Relaxed structures from a DFT study of gaseous SbFCl2; name: dichlorofluoroantimony

They can include metastable forms and fragments. An ion may have rearranged or come apart. Learned potentials proposed many of the starting structures.

The neutral form of SbFCl2 (2 Cl, 1 F and 1 Sb atoms, singlet), relaxed in ωB97X-D3(BJ):
4
pbc="F F F"
Sb -0.427 -0.078 0.717
F 1.237 0.826 0.846
Cl -1.202 1.137 -1.091
Cl 0.392 -1.885 -0.472

The cation of SbFCl2 (2 Cl, 1 F and 1 Sb atoms, charge +1, doublet), relaxed in ωB97X-D3(BJ):
4
pbc="F F F"
Sb -0.284 -0.049 0.523
F 1.298 0.865 0.819
Cl -1.373 1.194 -0.991
Cl 0.36 -2.009 -0.351

The anion of SbFCl2 (2 Cl, 1 F and 1 Sb atoms, charge -1, doublet), relaxed in ωB97X-D3(BJ):
4
pbc="F F F"
Sb -0.485 -0.25 0.072
F 1.216 0.629 -0.178
Cl -1.575 2.036 -0.376
Cl 0.845 -2.414 0.482
